Relaxed structures from a DFT study of Ta on W's site beside an adatom of H in free-standing monolayer 2H-WSe2

They can include metastable forms and reference structures, such as a clean host or a free molecule. Learned potentials proposed many of the starting structures, and made any amorphous part.

A slab (HSe72TaW35, charge -1, net moment 1 μB), relaxed in HSE06:
109
Lattice="19.7233 0 0 -9.8616 17.0809 0 0 0 19" pbc="T T F"
Se 9.855 1.897 7.242
Se 13.143 1.899 7.236
Se 16.434 1.928 7.215
Se 11.502 4.749 7.242
Se 14.791 4.757 7.24
Se -3.284 7.597 7.25
Se 13.149 7.596 7.249
Se -1.646 16.127 7.248
Se 1.629 16.124 7.237
Se 4.898 16.113 7.213
Se 0.005 1.911 7.263
Se 3.283 1.896 7.268
Se 6.57 1.896 7.254
Se -1.64 4.749 7.258
Se 1.646 4.748 7.263
Se 4.928 4.745 7.258
Se 8.214 4.746 7.25
Se 0.003 7.593 7.258
Se 3.287 7.595 7.26
Se 6.572 7.594 7.258
Se 9.859 7.595 7.253
Se -4.929 10.44 7.254
Se -1.641 10.438 7.254
Se 1.646 10.438 7.258
Se 4.933 10.441 7.265
Se 8.215 10.441 7.265
Se 11.506 10.441 7.259
Se -6.577 13.282 7.265
Se -3.288 13.283 7.255
Se 0 13.28 7.251
Se 3.293 13.28 7.26
Se 6.59 13.284 7.284
Se 9.852 13.293 7.291
Se -8.204 16.118 7.272
Se -4.928 16.129 7.258
Se 8.198 16.109 7.285
W 16.372 0.031 8.84
W 3.31 0 8.928
W 4.933 2.848 8.92
W 8.218 2.846 8.908
W 11.501 2.848 8.898
W 1.652 2.861 8.931
W 14.791 2.856 8.892
W 18.07 2.853 8.919
W -3.291 5.701 8.909
W 0.001 5.7 8.921
W 3.288 5.701 8.921
W 6.574 5.694 8.916
W 9.861 5.693 8.908
W 13.147 5.695 8.904
W -4.928 8.541 8.912
W -1.643 8.543 8.916
W 1.643 8.544 8.921
W 4.93 8.541 8.922
W 8.217 8.538 8.92
W 11.507 8.538 8.913
W -6.567 11.381 8.921
W -3.284 11.385 8.916
W 0.001 11.387 8.916
W 3.285 11.386 8.923
W 6.571 11.382 8.934
W 9.864 11.374 8.927
W -8.206 14.215 8.943
W -4.925 14.23 8.922
W -1.641 14.232 8.912
W 1.64 14.235 8.909
W 4.934 14.236 8.92
W -3.28 17.077 8.914
W -0.002 17.079 8.904
W 3.272 17.073 8.891
W 8.218 14.22 8.977
Ta 9.86 17.078 8.973
Se 13.147 1.897 10.549
Se 3.294 1.901 10.585
Se 6.581 1.897 10.574
Se 9.865 1.897 10.564
Se 16.425 1.884 10.552
Se -0.003 1.951 10.619
Se 4.934 4.746 10.579
Se 8.221 4.742 10.571
Se 11.506 4.741 10.564
Se 14.789 4.742 10.564
Se -1.654 4.751 10.575
Se 1.647 4.759 10.586
Se -3.288 7.592 10.574
Se -0.002 7.595 10.581
Se 3.286 7.595 10.583
Se 6.575 7.588 10.58
Se 9.865 7.585 10.574
Se 13.151 7.586 10.57
Se -4.924 10.432 10.578
Se -1.642 10.438 10.577
Se 1.64 10.44 10.582
Se 4.924 10.433 10.588
Se 8.219 10.427 10.589
Se 11.514 10.426 10.581
Se -6.557 13.271 10.592
Se -3.28 13.282 10.577
Se 0.002 13.287 10.574
Se 3.283 13.292 10.576
Se 6.551 13.271 10.604
Se 9.878 13.253 10.6
Se -8.161 16.113 10.62
Se -4.911 16.129 10.583
Se -1.636 16.131 10.572
Se 1.642 16.135 10.566
Se 4.929 16.151 10.553
Se 8.273 16.057 10.785
H 9.278 15.439 11.787

A slab (HSe72TaW35, charge -1, net moment 1 μB), relaxed in HSE06:
109
Lattice="19.7233 0 0 -9.8616 17.0809 0 0 0 19" pbc="T T F"
Se 0.004 1.941 7.222
Se -8.179 16.112 7.222
Se 3.292 1.9 7.253
Se 6.579 1.897 7.254
Se 9.865 1.897 7.258
Se 13.151 1.896 7.264
Se 16.434 1.887 7.277
Se -1.649 4.748 7.261
Se 4.933 4.748 7.254
Se 8.22 4.746 7.257
Se 11.507 4.744 7.261
Se 14.794 4.741 7.266
Se 1.648 4.758 7.251
Se -3.288 7.593 7.261
Se -0.001 7.594 7.257
Se 3.287 7.597 7.255
Se 6.576 7.594 7.259
Se 9.863 7.593 7.261
Se 13.15 7.592 7.263
Se -4.929 10.436 7.261
Se -1.644 10.438 7.259
Se 1.643 10.44 7.259
Se 4.928 10.438 7.258
Se 8.218 10.44 7.265
Se 11.503 10.441 7.267
Se -6.573 13.278 7.262
Se -3.285 13.282 7.258
Se 0.002 13.283 7.258
Se 3.289 13.286 7.265
Se 6.573 13.286 7.275
Se 9.851 13.288 7.278
Se -4.917 16.128 7.251
Se -1.639 16.129 7.255
Se 1.643 16.128 7.258
Se 4.932 16.129 7.274
Se 8.176 16.107 7.255
Ta 0.015 0.008 8.877
W 3.309 -0.001 8.909
W 4.936 2.849 8.912
W 8.22 2.847 8.917
W 11.505 2.846 8.921
W 14.79 2.845 8.929
W -1.646 2.854 8.921
W 1.654 2.865 8.909
W -3.288 5.7 8.924
W 0.002 5.698 8.917
W 3.289 5.701 8.915
W 6.576 5.694 8.917
W 9.862 5.693 8.92
W 13.149 5.694 8.923
W -4.929 8.541 8.923
W -1.643 8.542 8.921
W 1.643 8.542 8.918
W 4.929 8.541 8.919
W 8.218 8.54 8.922
W 11.506 8.54 8.924
W -6.568 11.383 8.924
W -3.285 11.386 8.921
W -0.001 11.386 8.92
W 3.285 11.385 8.922
W 6.565 11.378 8.923
W 9.859 11.385 8.93
W -8.213 14.227 8.922
W -4.925 14.233 8.918
W -1.642 14.232 8.918
W 1.641 14.232 8.922
W 4.924 14.229 8.936
W -3.279 17.078 8.915
W 0 17.078 8.918
W 3.276 17.077 8.922
W 8.2 14.227 8.955
W 6.56 17.068 8.953
Se 0.009 1.92 10.588
Se 3.29 1.899 10.566
Se 6.575 1.898 10.575
Se 9.86 1.896 10.579
Se 13.143 1.895 10.586
Se 16.438 1.908 10.591
Se -1.641 4.749 10.581
Se 4.931 4.744 10.575
Se 8.217 4.743 10.578
Se 11.504 4.744 10.582
Se 14.793 4.747 10.585
Se 1.649 4.751 10.577
Se -3.285 7.595 10.585
Se 0.001 7.592 10.58
Se 3.287 7.592 10.579
Se 6.573 7.59 10.579
Se 9.861 7.59 10.583
Se 13.15 7.591 10.584
Se -4.926 10.437 10.585
Se -1.643 10.438 10.582
Se 1.641 10.436 10.581
Se 4.925 10.432 10.585
Se 8.213 10.434 10.586
Se 11.508 10.436 10.585
Se -6.569 13.284 10.581
Se -3.286 13.285 10.58
Se -0.002 13.283 10.581
Se 3.277 13.279 10.589
Se 6.558 13.267 10.601
Se 9.872 13.281 10.592
Se -8.194 16.128 10.588
Se -4.923 16.133 10.577
Se -1.642 16.13 10.579
Se 1.636 16.129 10.584
Se 4.908 16.125 10.601
Se 8.132 16.082 10.681
H 7.054 15.478 11.778

A slab (HSe72TaW35, charge -2), relaxed in r2SCAN+rVV10:
109
Lattice="19.7951 0 0 -9.8975 17.143 0 0 0 19" pbc="T T F"
Se 0 1.926 7.227
Se 3.293 1.899 7.238
Se 6.594 1.897 7.231
Se 9.898 1.897 7.226
Se 13.201 1.897 7.231
Se 16.503 1.899 7.238
Se -1.649 4.766 7.23
Se 1.65 4.767 7.23
Se 4.944 4.759 7.224
Se 8.244 4.754 7.216
Se 11.551 4.754 7.216
Se 14.852 4.759 7.224
Se -3.295 7.623 7.223
Se 0 7.623 7.229
Se 3.295 7.623 7.223
Se 6.589 7.614 7.21
Se 9.898 7.612 7.203
Se 13.206 7.613 7.21
Se -4.947 10.484 7.225
Se -1.648 10.479 7.232
Se 1.649 10.479 7.232
Se 4.948 10.484 7.226
Se 8.229 10.464 7.179
Se 11.566 10.463 7.179
Se -3.31 13.332 7.242
Se 0 13.331 7.236
Se 3.31 13.332 7.242
Se 9.898 13.357 7.229
Se -4.948 16.182 7.237
Se -1.65 16.183 7.234
Se 1.651 16.183 7.234
Se 4.948 16.182 7.237
Se -6.621 13.342 7.263
Se 6.621 13.342 7.263
Se -8.233 16.152 7.258
Se 8.233 16.152 7.258
W 9.899 11.415 8.789
Ta 0 0.008 8.931
W 3.321 0.002 8.904
W 16.474 0.002 8.905
W -1.654 2.873 8.902
W 1.655 2.874 8.902
W 4.947 2.859 8.893
W 8.248 2.855 8.886
W 11.547 2.855 8.886
W 14.849 2.859 8.893
W -3.3 5.723 8.89
W 0 5.723 8.894
W 3.3 5.723 8.89
W 6.598 5.715 8.881
W 9.898 5.71 8.872
W 13.197 5.715 8.881
W -4.947 8.572 8.882
W -1.649 8.574 8.893
W 1.65 8.574 8.893
W 4.948 8.572 8.882
W 8.245 8.57 8.86
W 11.551 8.57 8.86
W -3.298 11.422 8.898
W 0 11.426 8.899
W 3.299 11.422 8.898
W 6.611 11.412 8.885
W 13.184 11.411 8.885
W -4.949 14.289 8.912
W -1.65 14.28 8.9
W 1.65 14.28 8.901
W 4.95 14.289 8.912
W -3.296 17.136 8.898
W 0 17.138 8.895
W 3.296 17.136 8.898
W 8.297 14.258 8.968
W 11.498 14.258 8.968
Se 8.251 4.765 10.543
Se 11.545 4.765 10.543
Se 6.608 7.626 10.54
Se 9.898 7.623 10.523
Se 13.187 7.626 10.54
Se 8.291 10.491 10.52
Se 11.505 10.49 10.521
Se 3.302 1.912 10.563
Se 6.6 1.907 10.554
Se 9.898 1.907 10.552
Se 13.195 1.907 10.554
Se 16.493 1.912 10.564
Se 0 1.953 10.595
Se -1.654 4.777 10.56
Se 1.655 4.777 10.56
Se 4.953 4.768 10.551
Se 14.842 4.768 10.551
Se -3.305 7.625 10.553
Se 0 7.624 10.558
Se 3.305 7.625 10.553
Se -4.961 10.47 10.551
Se -1.65 10.472 10.564
Se 1.65 10.473 10.564
Se 4.962 10.47 10.552
Se -6.593 13.307 10.576
Se -3.3 13.326 10.565
Se 0 13.33 10.564
Se 3.3 13.326 10.566
Se 6.593 13.308 10.577
Se -8.213 16.192 10.61
Se -4.94 16.193 10.574
Se -1.647 16.188 10.562
Se 1.647 16.188 10.562
Se 4.94 16.193 10.574
Se 8.213 16.192 10.61
Se 9.898 13.459 10.79
H 9.897 14.733 11.821

A slab (HSe72TaW35, charge -2), relaxed in r2SCAN+rVV10:
109
Lattice="19.7951 0 0 -9.8975 17.143 0 0 0 19" pbc="T T F"
Se 0.004 1.908 7.242
Se 3.294 1.899 7.247
Se 6.593 1.902 7.235
Se 9.892 1.903 7.221
Se 13.193 1.905 7.21
Se 16.496 1.918 7.19
Se -1.646 4.762 7.232
Se 1.649 4.761 7.243
Se 4.945 4.762 7.239
Se 8.245 4.763 7.231
Se 11.546 4.766 7.221
Se 14.848 4.771 7.216
Se -3.296 7.624 7.229
Se 0.001 7.62 7.236
Se 3.299 7.623 7.239
Se 6.596 7.624 7.239
Se 9.897 7.625 7.235
Se 13.198 7.623 7.231
Se -4.949 10.479 7.237
Se -1.65 10.475 7.235
Se 1.648 10.473 7.235
Se 4.952 10.485 7.243
Se 8.248 10.485 7.243
Se 11.548 10.482 7.239
Se -3.304 13.33 7.238
Se -0.003 13.326 7.228
Se 3.304 13.325 7.231
Se -4.948 16.185 7.238
Se -1.653 16.185 7.228
Se 1.636 16.182 7.212
Se 4.916 16.174 7.175
Se 8.242 16.158 7.22
Se -6.606 13.333 7.252
Se 6.616 13.34 7.26
Se 9.885 13.352 7.274
Se -8.244 16.176 7.259
W 6.562 17.136 8.797
W 1.657 2.866 8.912
W 4.948 2.857 8.902
W 8.249 2.855 8.891
W 11.545 2.857 8.878
W 14.85 2.86 8.866
W 18.132 2.856 8.89
W -3.301 5.719 8.889
W -0.003 5.72 8.902
W 3.298 5.721 8.903
W 6.598 5.715 8.899
W 9.899 5.714 8.892
W 13.199 5.712 8.887
W -4.945 8.571 8.897
W -1.649 8.572 8.899
W 1.647 8.574 8.903
W 4.947 8.576 8.903
W 8.248 8.574 8.901
W 11.551 8.572 8.898
W -6.593 11.424 8.909
W -3.296 11.425 8.901
W -0.001 11.427 8.898
W 3.292 11.425 8.901
W 6.6 11.426 8.913
W 9.903 11.422 8.906
W -8.24 14.271 8.937
W -4.945 14.283 8.908
W -1.647 14.281 8.895
W 1.646 14.283 8.886
W 4.942 14.309 8.885
W -6.579 17.139 8.91
W -3.293 17.136 8.898
W 0.001 17.139 8.885
W 3.291 17.133 8.864
W 8.259 14.316 8.968
Ta 9.864 17.119 8.963
Se 9.904 1.903 10.549
Se 13.203 1.898 10.527
Se 16.495 1.853 10.519
Se 14.85 4.748 10.548
Se 11.551 4.755 10.55
Se 1.658 16.191 10.546
Se 4.969 16.214 10.531
Se -0.008 1.949 10.599
Se 3.303 1.903 10.571
Se 6.604 1.903 10.559
Se -1.662 4.756 10.555
Se 1.649 4.771 10.569
Se 4.95 4.763 10.564
Se 8.252 4.759 10.557
Se -3.299 7.614 10.56
Se -0.003 7.621 10.568
Se 3.298 7.623 10.567
Se 6.599 7.62 10.564
Se 9.9 7.616 10.559
Se 13.2 7.612 10.557
Se -4.943 10.469 10.567
Se -1.647 10.475 10.565
Se 1.645 10.478 10.569
Se 4.943 10.479 10.569
Se 8.252 10.475 10.573
Se 11.552 10.469 10.572
Se -6.583 13.32 10.584
Se -3.292 13.33 10.565
Se 0.005 13.335 10.558
Se 3.302 13.345 10.551
Se 6.574 13.333 10.579
Se 9.905 13.324 10.602
Se -8.207 16.174 10.614
Se -4.933 16.189 10.573
Se -1.64 16.188 10.557
Se 8.33 16.1 10.803
H 9.431 15.4 11.825

A slab (HSe72TaW35, charge -2), relaxed in HSE06:
109
Lattice="19.7233 0 0 -9.8616 17.0809 0 0 0 19" pbc="T T F"
Se 0 1.923 7.242
Se 6.571 1.89 7.247
Se 9.862 1.89 7.242
Se 13.153 1.89 7.247
Se -1.644 4.75 7.246
Se 1.644 4.75 7.246
Se 4.926 4.741 7.24
Se 8.214 4.736 7.231
Se 11.509 4.736 7.231
Se 14.798 4.741 7.24
Se -3.282 7.595 7.238
Se 0 7.595 7.245
Se 3.282 7.595 7.238
Se 6.564 7.584 7.223
Se 9.862 7.582 7.215
Se 13.159 7.584 7.223
Se -4.928 10.445 7.239
Se -1.642 10.441 7.248
Se 1.642 10.441 7.248
Se 4.928 10.445 7.239
Se 8.193 10.422 7.186
Se 11.531 10.422 7.186
Se 9.862 13.313 7.246
Se 3.281 1.892 7.255
Se 16.442 1.892 7.255
Se -6.599 13.295 7.28
Se -3.298 13.284 7.258
Se 0 13.283 7.252
Se 3.298 13.284 7.258
Se 6.599 13.295 7.28
Se -8.2 16.092 7.274
Se -4.929 16.123 7.254
Se -1.644 16.124 7.251
Se 1.644 16.124 7.251
Se 4.93 16.123 7.255
Se 8.2 16.092 7.274
W 9.862 11.367 8.785
Ta 0 0.01 8.943
W 3.311 0.003 8.918
W 16.412 0.003 8.918
W 4.93 2.849 8.905
W 8.219 2.845 8.899
W 11.505 2.845 8.899
W 14.793 2.849 8.906
W -1.65 2.865 8.914
W 1.65 2.865 8.914
W -3.288 5.703 8.902
W 0 5.702 8.907
W 3.288 5.703 8.901
W 6.574 5.694 8.891
W 9.862 5.689 8.883
W 13.149 5.694 8.892
W -4.93 8.54 8.892
W -1.643 8.543 8.905
W 1.644 8.543 8.905
W 4.93 8.54 8.892
W 8.214 8.539 8.867
W 11.509 8.539 8.867
W -3.287 11.381 8.91
W 0 11.385 8.911
W 3.287 11.381 8.91
W 6.585 11.369 8.893
W 13.138 11.368 8.893
W -4.931 14.237 8.924
W -1.643 14.229 8.913
W 1.644 14.228 8.913
W 4.931 14.237 8.925
W -3.283 17.074 8.911
W 0 17.076 8.908
W 3.284 17.074 8.912
W 8.266 14.207 8.983
W 11.457 14.208 8.983
Se 6.586 7.6 10.546
Se 9.862 7.597 10.527
Se 13.138 7.6 10.546
Se 8.265 10.454 10.521
Se 11.459 10.454 10.521
Se 3.291 1.906 10.571
Se 6.577 1.9 10.563
Se 9.862 1.9 10.561
Se 13.146 1.901 10.563
Se 16.433 1.906 10.572
Se 0 1.95 10.605
Se 8.221 4.749 10.551
Se 11.502 4.749 10.551
Se -1.649 4.761 10.568
Se 1.649 4.761 10.568
Se 4.936 4.752 10.559
Se 14.788 4.752 10.559
Se -3.294 7.597 10.561
Se 0 7.596 10.566
Se 3.294 7.597 10.561
Se -4.945 10.431 10.558
Se -1.645 10.435 10.571
Se 1.645 10.435 10.571
Se 4.945 10.431 10.558
Se -6.568 13.255 10.583
Se -3.288 13.277 10.574
Se 0 13.281 10.573
Se 3.288 13.277 10.574
Se 6.569 13.255 10.583
Se -8.18 16.135 10.619
Se -4.921 16.134 10.583
Se -1.641 16.129 10.571
Se 1.641 16.129 10.571
Se 4.921 16.133 10.584
Se 8.18 16.135 10.619
Se 9.862 13.426 10.818
H 9.862 14.693 11.814

A slab (HSe72TaW35), relaxed in r2SCAN+rVV10:
109
Lattice="19.7951 0 0 -9.8975 17.143 0 0 0 19" pbc="T T F"
Se 0.024 1.949 7.806
Se 3.311 1.904 7.842
Se 6.602 1.905 7.843
Se 9.893 1.906 7.839
Se 13.184 1.907 7.833
Se 16.462 1.926 7.815
Se -1.653 4.771 7.833
Se 1.658 4.771 7.84
Se 4.951 4.763 7.843
Se 8.247 4.763 7.842
Se 11.542 4.765 7.839
Se 14.839 4.772 7.836
Se -3.3 7.622 7.84
Se 0.001 7.619 7.841
Se 3.301 7.621 7.839
Se 6.598 7.618 7.842
Se 9.896 7.619 7.841
Se 13.194 7.623 7.84
Se -4.946 10.474 7.841
Se -1.648 10.475 7.84
Se 1.649 10.474 7.84
Se 4.946 10.47 7.836
Se 8.248 10.472 7.84
Se 11.549 10.473 7.842
Se -6.59 13.325 7.842
Se -3.296 13.331 7.842
Se 0 13.331 7.838
Se 3.298 13.33 7.836
Se 6.594 13.32 7.835
Se 9.905 13.324 7.837
Se 8.224 16.148 7.803
Se -8.21 16.17 7.815
Se -4.937 16.189 7.842
Se -1.647 16.188 7.84
Se 1.646 16.189 7.836
Se 4.939 16.188 7.827
W 3.315 0.001 9.507
W 6.608 -0.002 9.508
W 9.899 0.001 9.504
W 13.195 0.001 9.498
H 18.095 0.981 9.495
W -1.653 2.879 9.5
W 1.671 2.87 9.505
W 4.954 2.858 9.508
W 8.249 2.859 9.507
W 11.542 2.859 9.502
W 14.826 2.868 9.499
W -0.001 5.713 9.505
W 3.303 5.722 9.507
W 6.599 5.715 9.508
W 9.896 5.715 9.507
W 13.192 5.719 9.504
W 16.493 5.716 9.503
W -4.949 8.571 9.506
W -1.648 8.571 9.506
W 1.652 8.57 9.506
W 4.947 8.571 9.506
W 8.247 8.57 9.507
W 11.545 8.57 9.507
W -6.593 11.422 9.507
W -3.296 11.426 9.507
W 0.001 11.427 9.505
W 3.3 11.426 9.503
W 6.592 11.42 9.503
W 9.898 11.424 9.505
W -8.241 14.272 9.505
W -4.943 14.283 9.507
W -1.645 14.284 9.506
W 1.65 14.284 9.501
W 4.948 14.286 9.498
W 8.247 14.259 9.5
Ta -9.874 17.129 9.501
W 6.577 17.135 9.496
Se 0.019 1.947 11.197
Se 3.308 1.904 11.172
Se 6.603 1.904 11.173
Se 9.897 1.905 11.17
Se 13.187 1.905 11.166
Se 16.462 1.922 11.179
Se -1.654 4.768 11.172
Se 1.656 4.77 11.171
Se 4.95 4.764 11.173
Se 8.248 4.763 11.173
Se 11.545 4.763 11.17
Se 14.84 4.768 11.168
Se -3.299 7.619 11.17
Se 0.001 7.618 11.17
Se 3.3 7.622 11.174
Se 6.598 7.62 11.172
Se 9.896 7.619 11.173
Se 13.195 7.62 11.171
Se -4.945 10.473 11.173
Se -1.647 10.475 11.171
Se 1.651 10.476 11.169
Se 4.946 10.474 11.171
Se 8.246 10.474 11.17
Se 11.547 10.474 11.171
Se -6.592 13.326 11.171
Se -3.294 13.331 11.172
Se 0.004 13.332 11.17
Se 3.301 13.333 11.165
Se 6.593 13.323 11.165
Se 9.901 13.326 11.169
Se -8.215 16.171 11.193
Se -4.938 16.189 11.173
Se -1.643 16.189 11.172
Se 1.65 16.19 11.166
Se 4.942 16.19 11.167
Se 8.221 16.151 11.193

A slab (HSe72TaW35), relaxed in HSE06:
109
Lattice="19.7233 0 0 -9.8616 17.0809 0 0 0 19" pbc="T T F"
Se 0.022 1.945 7.811
Se 3.299 1.896 7.845
Se 6.578 1.897 7.846
Se 9.857 1.899 7.841
Se 13.136 1.901 7.836
Se 16.403 1.919 7.821
Se 4.933 4.746 7.846
Se 8.216 4.746 7.845
Se 11.5 4.749 7.842
Se -1.647 4.757 7.835
Se 1.651 4.754 7.844
Se 14.785 4.756 7.838
Se -3.288 7.595 7.843
Se 0.001 7.592 7.843
Se 3.289 7.593 7.842
Se 6.574 7.59 7.845
Se 9.86 7.592 7.844
Se 13.146 7.596 7.843
Se -4.927 10.437 7.844
Se -1.642 10.437 7.843
Se 1.644 10.436 7.842
Se 4.928 10.432 7.839
Se 8.218 10.434 7.843
Se 11.507 10.435 7.844
Se -6.566 13.276 7.845
Se -3.284 13.282 7.845
Se 0.001 13.282 7.841
Se 3.286 13.282 7.838
Se 6.57 13.272 7.837
Se 9.869 13.276 7.841
Se -8.176 16.11 7.817
Se -4.918 16.13 7.845
Se -1.64 16.129 7.842
Se 1.64 16.131 7.838
Se 4.92 16.129 7.829
Se 8.191 16.091 7.808
W 3.306 0 9.506
W 9.863 0.001 9.502
W 13.146 0.001 9.497
H 18.027 0.98 9.497
W 4.937 2.848 9.508
W 8.219 2.848 9.506
W 11.499 2.848 9.501
W -1.65 2.874 9.5
W 1.666 2.861 9.505
W 14.772 2.859 9.498
W -3.29 5.696 9.502
W -0.002 5.694 9.504
W 3.29 5.701 9.507
W 6.575 5.694 9.507
W 9.859 5.695 9.506
W 13.144 5.699 9.503
W -4.931 8.54 9.505
W -1.643 8.541 9.505
W 1.645 8.54 9.505
W 4.929 8.54 9.505
W 8.217 8.539 9.506
W 11.503 8.539 9.506
W -6.569 11.38 9.506
W -3.284 11.384 9.506
W 0.002 11.386 9.504
W 3.289 11.385 9.501
W 6.568 11.379 9.502
W 9.862 11.382 9.504
W -8.211 14.219 9.504
W -4.924 14.231 9.507
W -1.639 14.232 9.504
W 1.644 14.232 9.5
W 4.929 14.235 9.497
W 8.217 14.207 9.499
Ta -9.834 17.065 9.501
W -3.277 17.079 9.507
W 6.548 17.072 9.495
Se 0.017 1.942 11.192
Se 3.296 1.896 11.167
Se 6.579 1.897 11.169
Se 9.861 1.898 11.165
Se 13.139 1.899 11.161
Se 16.403 1.915 11.174
Se 4.932 4.746 11.169
Se 8.218 4.745 11.168
Se 11.502 4.746 11.165
Se -1.649 4.754 11.169
Se 1.649 4.753 11.167
Se 14.785 4.752 11.164
Se -3.288 7.593 11.165
Se 0.001 7.592 11.166
Se 3.288 7.595 11.169
Se 6.574 7.592 11.168
Se 9.86 7.591 11.168
Se 13.147 7.594 11.167
Se -4.927 10.435 11.168
Se -1.64 10.437 11.167
Se 1.645 10.438 11.164
Se 4.928 10.436 11.166
Se 8.216 10.437 11.165
Se 11.506 10.436 11.167
Se -6.568 13.277 11.167
Se -3.282 13.282 11.167
Se 0.005 13.283 11.165
Se 3.289 13.285 11.16
Se 6.569 13.275 11.16
Se 9.865 13.278 11.164
Se -8.182 16.111 11.191
Se -4.918 16.13 11.169
Se -1.636 16.129 11.167
Se 1.644 16.131 11.161
Se 4.921 16.13 11.164
Se 8.188 16.092 11.188

A slab (HSe72TaW35), relaxed in HSE06:
109
Lattice="19.7233 0 0 -9.8616 17.0809 0 0 0 19" pbc="T T F"
Se 0.017 1.942 7.16
Se 3.302 1.893 7.19
Se 6.589 1.892 7.179
Se 9.873 1.892 7.18
Se 13.157 1.892 7.19
Se 16.438 1.907 7.187
Se -1.636 4.748 7.188
Se 4.945 4.74 7.179
Se 8.23 4.738 7.18
Se 11.515 4.739 7.181
Se 14.8 4.744 7.184
Se 1.662 4.752 7.18
Se -3.276 7.589 7.179
Se 0.012 7.589 7.179
Se 3.3 7.589 7.179
Se 6.587 7.584 7.18
Se 9.873 7.583 7.181
Se 13.161 7.585 7.182
Se -4.916 10.43 7.179
Se -1.63 10.433 7.179
Se 1.655 10.433 7.178
Se 4.939 10.426 7.181
Se 8.229 10.428 7.19
Se 11.519 10.425 7.184
Se -6.557 13.271 7.188
Se -3.272 13.277 7.179
Se 0.012 13.278 7.178
Se 3.299 13.278 7.188
Se 6.576 13.26 7.18
Se 9.881 13.263 7.187
Se -8.159 16.105 7.161
Se -4.904 16.125 7.18
Se -1.628 16.124 7.179
Se 1.648 16.125 7.181
Se 4.921 16.126 7.18
Se 8.207 16.112 7.245
Ta 0.093 0.041 8.849
W 4.949 2.844 8.843
W 8.231 2.841 8.842
W 11.511 2.843 8.845
W 1.664 2.866 8.847
W -3.281 5.699 8.845
W 0.017 5.696 8.844
W 3.304 5.696 8.842
W 6.587 5.687 8.842
W 9.873 5.687 8.843
W 13.156 5.689 8.844
W -4.917 8.535 8.843
W -1.631 8.537 8.841
W 1.656 8.537 8.841
W 4.942 8.532 8.843
W 8.229 8.527 8.845
W 11.517 8.529 8.844
W -6.556 11.37 8.845
W -3.273 11.38 8.841
W 0.013 11.381 8.841
W 3.297 11.375 8.844
W 6.573 11.37 8.85
W -4.909 14.227 8.844
W -1.629 14.226 8.841
W 1.649 14.229 8.844
W 4.943 14.228 8.85
W -6.536 17.069 8.847
W -3.265 17.074 8.842
W 0.01 17.075 8.843
W 3.283 17.068 8.85
W 16.367 0.029 8.856
W -1.644 2.854 8.852
W 14.8 2.851 8.851
W 9.881 11.372 8.851
W 8.22 14.139 8.857
W -8.201 14.211 8.852
Se 8.206 16.111 10.38
Se 3.308 1.896 10.502
Se 6.59 1.892 10.504
Se 9.869 1.892 10.505
Se 13.149 1.896 10.507
Se 16.435 1.922 10.521
Se 0.023 1.956 10.539
Se 4.946 4.741 10.504
Se 8.229 4.738 10.503
Se 11.513 4.74 10.506
Se -1.635 4.756 10.505
Se 1.665 4.758 10.508
Se 14.798 4.751 10.509
Se -3.274 7.592 10.507
Se 0.013 7.591 10.505
Se 3.299 7.589 10.505
Se 6.585 7.581 10.505
Se 9.873 7.581 10.506
Se 13.162 7.586 10.505
Se -4.912 10.429 10.506
Se -1.63 10.433 10.503
Se 1.652 10.431 10.505
Se 4.933 10.419 10.509
Se 8.228 10.42 10.507
Se 11.525 10.42 10.509
Se 6.561 13.247 10.524
Se -6.549 13.267 10.505
Se -3.269 13.276 10.505
Se 0.01 13.276 10.505
Se 3.291 13.274 10.503
Se 9.894 13.252 10.521
Se -8.145 16.103 10.539
Se -4.897 16.124 10.508
Se -1.629 16.123 10.505
Se 1.64 16.123 10.509
Se 4.904 16.12 10.524
H 8.022 16.015 11.84
